Relaxed crystal structures

BaV2TeO8 (P21/c), relaxed in r2SCAN:
{"group": "P2_1/c", "cell": {"a": 9.684, "b": 5.624, "c": 14.299, "beta": 111.82}, "sites": [["Ba", "4e", 0.2532, 0.1869, 0.1609], ["V", "4e", 0.0186, 0.1517, 0.3648], ["V", "4e", 0.4942, 0.1595, 0.4123], ["Te", "4e", 0.2162, 0.6675, 0.408], ["O", "4e", 0.0674, 0.1291, 0.2661], ["O", "4e", 0.0754, 0.6191, 0.9371], ["O", "4e", 0.1041, 0.0987, 0.9409], ["O", "4e", 0.1636, 0.672, 0.1734], ["O", "4e", 0.3455, 0.613, 0.5441], ["O", "4e", 0.3627, 0.1374, 0.8596], ["O", "4e", 0.3739, 0.5434, 0.9542], ["O", "4e", 0.4871, -0.0104, 0.6809]]}

Cd2CoTeO6 (P21/c), relaxed in r2SCAN:
{"group": "P2_1/n", "cell": {"a": 5.388, "b": 5.496, "c": 7.797, "beta": 89.67}, "sites": [["Cd", "4e", 0.9866, 0.0459, 0.2475], ["Co", "2c", 0, 0.5, 0], ["Te", "2b", 0.5, 0, 0], ["O", "4e", 0.1076, 0.4564, 0.2629], ["O", "4e", 0.6868, 0.2885, 0.0612], ["O", "4e", 0.2092, 0.1935, 0.9472]]}

Cd2CoTeO6 (P21/c), relaxed in r2SCAN+U:
{"group": "P2_1/n", "cell": {"a": 5.398, "b": 5.507, "c": 7.802, "beta": 89.74}, "sites": [["Cd", "4e", 0.9866, 0.0462, 0.2475], ["Co", "2c", 0, 0.5, 0], ["Te", "2b", 0.5, 0, 0], ["O", "4e", 0.1085, 0.4555, 0.2639], ["O", "4e", 0.6847, 0.2877, 0.0619], ["O", "4e", 0.2105, 0.1922, 0.9467]]}

AgVMoTeO8 (P21/c), relaxed in r2SCAN:
{"group": "P2_1/c", "cell": {"a": 9.526, "b": 5.735, "c": 12.909, "beta": 101.04}, "sites": [["Ag", "4e", 0.2878, 0.2001, 0.1694], ["Mo", "4e", 0.0279, 0.0995, 0.3778], ["V", "4e", 0.5082, 0.1628, 0.4137], ["Te", "4e", 0.2457, 0.6123, 0.4103], ["O", "4e", 0.1135, 0.0571, 0.2729], ["O", "4e", 0.0848, 0.6485, 0.9621], ["O", "4e", 0.1085, 0.1213, 0.9389], ["O", "4e", 0.1516, 0.5739, 0.1765], ["O", "4e", 0.3462, 0.5884, 0.5523], ["O", "4e", 0.3693, 0.137, 0.8683], ["O", "4e", 0.3869, 0.5577, 0.9552], ["O", "4e", 0.45, -0.0345, 0.6864]]}

AgVMoTeO8 (P21/c), relaxed in r2SCAN:
{"group": "P2_1/c", "cell": {"a": 10.027, "b": 5.872, "c": 13.326, "beta": 112.34}, "sites": [["Ag", "4e", 0.2139, 0.0639, 0.1613], ["V", "4e", 0.0224, 0.1457, 0.3731], ["Mo", "4e", 0.4873, 0.1813, 0.4066], ["Te", "4e", 0.193, 0.6594, 0.4093], ["O", "4e", 0.0712, 0.128, 0.2677], ["O", "4e", 0.071, 0.6245, 0.9446], ["O", "4e", 0.1119, 0.1028, 0.9539], ["O", "4e", 0.1516, 0.6761, 0.1774], ["O", "4e", 0.3293, 0.6614, 0.5574], ["O", "4e", 0.3772, 0.0858, 0.8956], ["O", "4e", 0.3789, 0.5421, 0.9479], ["O", "4e", 0.5404, -0.0858, 0.7211]]}

HgV2TeO8 (P21/c), relaxed in r2SCAN:
{"group": "P2_1/c", "cell": {"a": 10.327, "b": 5.743, "c": 12.986, "beta": 104.24}, "sites": [["Hg", "4e", 0.2419, 0.0134, 0.1661], ["V", "4e", 0.0735, 0.1607, 0.3709], ["V", "4e", 0.4926, 0.171, 0.4097], ["Te", "4e", 0.2455, 0.6633, 0.4121], ["O", "4e", 0.1505, 0.1647, 0.2696], ["O", "4e", 0.1132, 0.6034, 0.9399], ["O", "4e", 0.1338, 0.0879, 0.9511], ["O", "4e", 0.0874, 0.6798, 0.1765], ["O", "4e", 0.331, 0.6596, 0.5641], ["O", "4e", 0.3944, 0.0972, 0.9099], ["O", "4e", 0.3949, 0.5666, 0.9519], ["O", "4e", 0.5137, -0.0914, 0.7105]]}

CuVMoO5(TeO3) (P21/c), relaxed in r2SCAN:
{"group": "P2_1/c", "cell": {"a": 9.986, "b": 5.903, "c": 12.866, "beta": 95.66}, "sites": [["Cu", "4e", 0.1993, -0.0386, 0.1464], ["V", "4e", 0.0719, 0.1675, 0.3492], ["Mo", "4e", 0.5299, 0.1806, 0.4143], ["Te", "4e", 0.2304, 0.6746, 0.3915], ["O", "4e", 0.1663, 0.1553, 0.2509], ["O", "4e", 0.1017, 0.5963, 0.9206], ["O", "4e", 0.1168, 0.0742, 0.9225], ["O", "4e", 0.0883, 0.692, 0.1977], ["O", "4e", 0.293, 0.6699, 0.5405], ["O", "4e", 0.4222, 0.0911, 0.9041], ["O", "4e", 0.4098, 0.5586, 0.9381], ["O", "4e", 0.4244, -0.1137, 0.7052]]}

AgVMoTeO8 (P21/c), relaxed in r2SCAN:
{"group": "P2_1/c", "cell": {"a": 9.482, "b": 5.81, "c": 13.535, "beta": 93.7}, "sites": [["Ag", "4e", 0.1391, 0.1427, 0.0899], ["V", "4e", 0.0755, 0.1517, 0.3353], ["Mo", "4e", 0.5498, 0.1812, 0.4201], ["Te", "4e", 0.2388, 0.6693, 0.383], ["O", "4e", 0.1922, 0.1395, 0.2522], ["O", "4e", 0.0893, 0.6118, 0.9092], ["O", "4e", 0.1124, 0.0877, 0.9107], ["O", "4e", 0.083, 0.6633, 0.2191], ["O", "4e", 0.2839, 0.6505, 0.5244], ["O", "4e", 0.4437, 0.0828, 0.8895], ["O", "4e", 0.4036, 0.5383, 0.9424], ["O", "4e", 0.382, -0.0717, 0.6822]]}

ZnV2TeO8 (P21/c), relaxed in r2SCAN+U:
{"group": "P2_1/c", "cell": {"a": 9.806, "b": 5.73, "c": 12.706, "beta": 105.04}, "sites": [["Zn", "4e", 0.2505, 0.9665, 0.1947], ["V", "4e", 0.0534, 0.1575, 0.3764], ["V", "4e", 0.4859, 0.1687, 0.4056], ["Te", "4e", 0.2322, 0.668, 0.4267], ["O", "4e", 0.1354, 0.1399, 0.2767], ["O", "4e", 0.0848, 0.6133, 0.947], ["O", "4e", 0.1248, 0.1, 0.9609], ["O", "4e", 0.1179, 0.7016, 0.1797], ["O", "4e", 0.3306, 0.6603, 0.5788], ["O", "4e", 0.3941, 0.093, 0.9109], ["O", "4e", 0.3813, 0.5392, 0.9665], ["O", "4e", 0.5593, -0.0581, 0.7196]]}

CuZnNiTeO6 (Ibca), relaxed in r2SCAN:
{"group": "Ibca", "cell": {"a": 9.693, "b": 9.387, "c": 9.591}, "sites": [["Te", "8b", 0.25, 0.25, 0.25], ["Cu", "8c", 0.9746, 0, 0.25], ["Ni", "8d", 0.25, 0.9587, 0], ["Zn", "8e", 0, 0.25, 0.9608], ["O", "16f", 0.3681, 0.1848, 0.3945], ["O", "16f", 0.3836, 0.3836, 0.1663], ["O", "16f", 0.1614, 0.3937, 0.3692]]}

AgVMoTeO8 (P-1), relaxed in r2SCAN:
{"group": "P-1", "cell": {"a": 10.017, "b": 5.842, "c": 6.916, "alpha": 75.8, "beta": 112.08, "gamma": 93.42}, "sites": [["Ag", "2i", 0.2047, 0.3593, 0.3191], ["V", "2i", 0.018, 0.2016, 0.741], ["Mo", "2i", 0.4862, 0.2391, 0.8136], ["Te", "2i", 0.1931, 0.7111, 0.8189], ["O", "2i", 0.0692, 0.2429, 0.533], ["O", "2i", 0.0722, 0.8964, 0.89], ["O", "2i", 0.1028, 0.4192, 0.8968], ["O", "2i", 0.8439, 0.2366, 0.642], ["O", "2i", 0.3248, 0.6213, 0.1163], ["O", "2i", 0.3828, 0.4722, 0.8008], ["O", "2i", 0.3774, 0.9831, 0.9025], ["O", "2i", 0.4499, 0.2212, 0.556]]}

AgVMoTeO8 (P-1), relaxed in r2SCAN:
{"group": "P-1", "cell": {"a": 10.932, "b": 5.856, "c": 6.231, "alpha": 81.49, "beta": 106.35, "gamma": 85.11}, "sites": [["Ag", "2i", 0.2746, 0.3424, 0.2559], ["V", "2i", 0.0934, 0.2132, 0.6647], ["Mo", "2i", 0.53, 0.1808, 0.8134], ["Te", "2i", 0.2439, 0.6951, 0.7257], ["O", "2i", 0.142, 0.2149, 0.4425], ["O", "2i", 0.1433, 0.9197, 0.8252], ["O", "2i", 0.1684, 0.4269, 0.8252], ["O", "2i", 0.9332, 0.2727, 0.582], ["O", "2i", 0.3591, 0.6042, 0.0441], ["O", "2i", 0.411, 0.3952, 0.6282], ["O", "2i", 0.4179, 0.9567, 0.8495], ["O", "2i", 0.6224, 0.0559, 0.6696]]}

CuVMoO5(TeO3) (P-1), relaxed in r2SCAN:
{"group": "P-1", "cell": {"a": 10.55, "b": 5.824, "c": 6.064, "alpha": 77.77, "beta": 104.11, "gamma": 87.12}, "sites": [["Cu", "2i", 0.291, 0.3246, 0.302], ["V", "2i", 0.0888, 0.2081, 0.6685], ["Mo", "2i", 0.543, 0.1701, 0.8019], ["Te", "2i", 0.2414, 0.6804, 0.748], ["O", "2i", 0.1529, 0.2422, 0.4466], ["O", "2i", 0.1357, 0.906, 0.8327], ["O", "2i", 0.1579, 0.405, 0.8508], ["O", "2i", 0.9243, 0.2622, 0.5683], ["O", "2i", 0.3453, 0.5915, 0.0891], ["O", "2i", 0.4182, 0.3703, 0.599], ["O", "2i", 0.4226, 0.9357, 0.8553], ["O", "2i", 0.6407, 0.0216, 0.6737]]}

AgVMoTeO8 (C2), relaxed in r2SCAN:
{"group": "I2", "cell": {"a": 5.271, "b": 12.206, "c": 5.036, "beta": 91.04}, "sites": [["Mo", "2a", 0, 0, 0], ["Te", "2a", 0, 0.5428, 0], ["V", "2b", 0.5, 0.231, 0], ["Ag", "2b", 0.5, 0.7636, 0], ["O", "4c", 0.1743, 0.0742, 0.2648], ["O", "4c", 0.7725, 0.9187, 0.1433], ["O", "4c", 0.7179, 0.3065, 0.8673], ["O", "4c", 0.6558, 0.1449, 0.2631]]}

AgVMoTeO8 (P2/c), relaxed in r2SCAN:
{"group": "P2/c", "cell": {"a": 5.29, "b": 12.18, "c": 5.064, "beta": 91.63}, "sites": [["Mo", "2f", 0.5, 0.3636, 0.25], ["Te", "2e", 0, 0.6811, 0.25], ["V", "2e", 0, 0.1324, 0.25], ["Ag", "2f", 0.5, 0.9048, 0.25], ["O", "4g", 0.6782, 0.7122, 0.0101], ["O", "4g", 0.2804, 0.5554, 0.9007], ["O", "4g", 0.2233, 0.9436, 0.6313], ["O", "4g", 0.1545, 0.7836, 0.0173]]}
